Relaxed crystal structures

Sc2RuSi (Fm-3m), relaxed in r2SCAN:
{"group": "Fm-3m", "cell": {"a": 6.457}, "sites": [["Sc", "8c", 0.25, 0.25, 0.25], ["Ru", "4a", 0, 0, 0], ["Si", "4b", 0.5, 0.5, 0.5]]}

Sc2PtZn (Fm-3m), relaxed in r2SCAN:
{"group": "Fm-3m", "cell": {"a": 6.596}, "sites": [["Sc", "8c", 0.25, 0.25, 0.25], ["Pt", "4a", 0, 0, 0], ["Zn", "4b", 0.5, 0.5, 0.5]]}

Sc2IrAl (Fm-3m), relaxed in r2SCAN:
{"group": "Fm-3m", "cell": {"a": 6.57}, "sites": [["Sc", "8c", 0.25, 0.25, 0.25], ["Ir", "4a", 0, 0, 0], ["Al", "4b", 0.5, 0.5, 0.5]]}

ScRhAl2 (Cmcm), relaxed in PBEsol:
{"group": "Cmcm", "cell": {"a": 4.106, "b": 9.409, "c": 6.943}, "sites": [["Sc", "4c", 0, 0.4305, 0.25], ["Rh", "4c", 0, 0.711, 0.25], ["Al", "8f", 0, 0.1442, 0.0526]]}

ScCoB2 (Cmcm), relaxed in PBEsol:
{"group": "Cmcm", "cell": {"a": 3.497, "b": 13.95, "c": 3.229}, "sites": [["Sc", "4c", 0, 0.0952, 0.25], ["Co", "4c", 0, 0.7498, 0.25], ["B", "4c", 0, 0.4682, 0.25], ["B", "4c", 0, 0.3361, 0.25]]}
